Relaxed surfaces of Ba2K2Te3 (P213)

Miller indices refer to the conventional cell with roughly a = 10.3 Å. A slab's termination, or an adsorbate's site, needn't be the most stable one. Unless it was free, the lattice is the bulk crystal's, which may come from another functional.

A (201) slab (24 Ba, 24 K and 36 Te atoms), relaxed in r2SCAN+rVV10 with the first 30 atoms held:
84
Lattice="10.3109 0 0 0 23.0558 0 0 0 29.3898" pbc="T T F"
K 5.924 11.872 12.268
K 0.768 15.795 12.511
K 7.04 18.667 12.699
Te 7.689 15.019 12.896
K 4.387 5.642 13.198
Te 9.02 10.326 13.468
Ba 3.439 19.983 13.545
Te 6.446 21.991 13.537
Te 10.234 1.768 13.564
Te 0.077 19.061 13.56
K 3.271 0.843 13.765
Ba 4.367 15.081 13.895
Te 7.777 5.8 14.051
Ba 6.872 2.308 14.31
Ba 0.788 4.964 14.6
Ba 5.944 8.87 14.79
Ba 1.716 11.525 15.08
Te 2.622 8.034 15.339
Ba 9.523 21.808 15.495
K 8.426 12.991 15.625
Te 5.079 12.066 15.826
Ba 8.595 16.907 15.845
Te 5.232 17.828 15.83
Te 3.865 3.507 15.921
Te 1.291 14.898 15.853
K 9.542 8.191 16.191
Te 2.534 21.87 16.493
K 1.884 18.222 16.69
K 5.924 21.094 16.879
K 0.768 1.962 17.122
K 7.725 10.004 7.317
K 0.089 6.442 7.742
Te 7.146 6.664 8.112
K 4.489 19.496 8.677
Te 0.395 9.728 8.932
Te 6.267 12.791 8.859
Te 8.964 1.18 8.986
Te 0.013 15.602 9.098
K 3.195 14.694 9.2
Ba 3.613 10.723 9.33
Ba 4.344 5.774 9.54
Te 7.697 19.6 9.486
Ba 7.098 16.11 9.734
Ba 0.631 18.799 10.099
Ba 6.143 22.866 10.193
Ba 1.46 2.015 10.487
K 8.164 3.965 10.609
Ba 9.544 12.56 10.64
Te 2.721 21.741 10.579
Te 1.129 5.559 10.972
Ba 8.462 7.823 11.119
Te 4.887 2.877 11.237
Te 3.887 17.316 11.235
Te 5.056 8.552 11.424
K 9.55 21.996 11.533
Te 2.518 12.634 11.907
K 1.701 8.86 12.144
K 6.856 4.974 17.246
Te 7.673 1.2 17.483
K 4.394 14.893 17.857
Te 10.211 5.281 17.966
Te 10.042 10.956 18.153
Te 9.042 19.573 18.155
Ba 3.307 6.011 18.271
Te 6.285 8.274 18.418
Ba 4.388 1.274 18.75
K 3.009 9.869 18.781
Te 7.876 15.149 18.81
Ba 6.615 11.818 18.903
Ba 0.988 14.023 19.197
Ba 5.787 18.09 19.291
Ba 1.943 20.779 19.656
Ba 9.499 8.059 19.849
Te 2.542 17.29 19.904
Ba 8.768 3.111 20.06
K 8.35 22.195 20.19
Te 5.168 21.287 20.292
Te 3.809 12.654 20.403
Te 1.112 1.043 20.531
Te 5.551 4.105 20.458
K 9.645 17.393 20.713
Te 1.99 7.17 21.278
K 5.244 7.391 21.648
K 2.57 3.829 22.073

A (301) slab (32 Ba, 32 K and 48 Te atoms), relaxed in r2SCAN+rVV10 with the first 50 atoms held:
112
Lattice="10.3109 0 0 0 32.6058 0 0 0 28.9744" pbc="T T F"
Te 7.777 7.77 12.377
Te 5.232 19.929 12.437
Te 10.234 3.709 12.465
Te 2.534 24.024 12.523
K 7.04 30.098 12.48
Ba 1.716 13.583 12.587
Ba 8.595 19.019 12.582
Ba 5.944 10.913 12.675
K 0.768 27.229 12.7
Te 6.446 0.902 12.839
K 3.271 2.822 12.795
K 8.426 15.111 12.919
Te 1.291 17.031 12.875
Ba 0.788 7.02 13.039
K 5.924 23.31 13.014
Ba 6.872 4.35 13.127
Ba 3.439 31.52 13.131
Te 5.079 14.224 13.249
K 1.884 20.441 13.234
Te 7.689 26.515 13.191
Te 2.622 10.163 13.336
Te 0.077 30.61 13.277
K 9.542 10.44 14.158
Ba 4.367 26.718 14.171
Te 9.02 21.95 14.421
Te 3.865 5.765 14.553
Ba 9.523 0.997 14.804
K 4.387 17.275 14.816
Te 7.777 17.552 15.638
K 7.04 7.274 15.741
Te 10.234 13.491 15.726
Te 5.232 29.71 15.698
Te 2.534 1.2 15.783
Ba 1.716 23.365 15.847
Ba 8.595 28.8 15.843
Ba 5.944 20.695 15.936
K 0.768 4.405 15.961
Te 6.446 10.683 16.1
K 3.271 12.604 16.056
Te 1.291 26.813 16.135
K 8.426 24.893 16.179
K 5.924 0.486 16.274
Ba 0.788 16.801 16.299
Ba 3.439 8.696 16.392
Ba 6.872 14.132 16.388
Te 7.689 3.691 16.452
Te 0.077 7.786 16.537
Te 5.079 24.006 16.509
K 1.884 30.222 16.494
Te 2.622 19.945 16.597
Te 9.064 2.462 8.05
K 4.498 30.4 8.381
Ba 9.523 14.156 8.59
K 7.509 20.604 8.786
Te 2.372 14.651 9.222
Te 7.714 30.537 9.164
Ba 1.61 3.676 9.284
Te 5.48 10.336 9.267
Ba 6.177 1.297 9.401
Te 0.01 26.545 9.354
K 8.23 5.269 9.521
Ba 8.558 9.2 9.549
K 0.65 17.637 9.48
Te 6.236 23.735 9.468
K 3.198 25.753 9.54
Te 1.001 7.27 9.589
K 5.623 13.58 9.579
Te 7.609 16.687 9.731
K 2.207 10.509 9.757
Ba 7.099 27.185 9.894
Ba 0.645 29.892 9.887
Te 2.722 0.243 9.955
Te 0.291 20.805 10.082
Te 4.973 4.336 10.184
Ba 3.527 21.911 10.209
K 9.605 0.661 10.853
K 4.335 7.454 11.043
Te 9.161 12.187 11.129
Ba 4.38 16.85 11.106
Te 3.899 28.557 11.219
Ba 9.491 23.853 11.377
Ba 4.335 3.862 17.598
Te 4.005 15.528 17.846
Te 9.054 31.763 17.755
Ba 9.536 10.865 17.868
K 9.49 20.261 17.932
K 4.45 27.054 18.121
Ba 8.683 5.804 18.766
Te 10.128 23.379 18.791
Te 5.447 6.91 18.892
Te 7.878 27.472 19.019
Ba 1.943 0.53 19.08
Ba 5.801 30.429 19.088
Te 2.453 11.028 19.244
K 7.363 17.205 19.218
K 8.354 1.962 19.435
K 0.467 14.135 19.395
Ba 3.402 18.515 19.425
Te 6.156 20.445 19.385
Te 1.081 3.98 19.507
K 5.806 10.078 19.494
K 3.075 22.446 19.453
Te 5.165 1.17 19.62
Ba 1.022 26.418 19.573
Te 0.324 17.379 19.707
Ba 6.766 24.039 19.69
Te 7.528 13.064 19.753
Te 2.558 29.784 19.81
K 2.353 7.111 20.189
Ba 4.367 13.559 20.384
K 9.653 29.921 20.593
Te 3.908 25.253 20.924
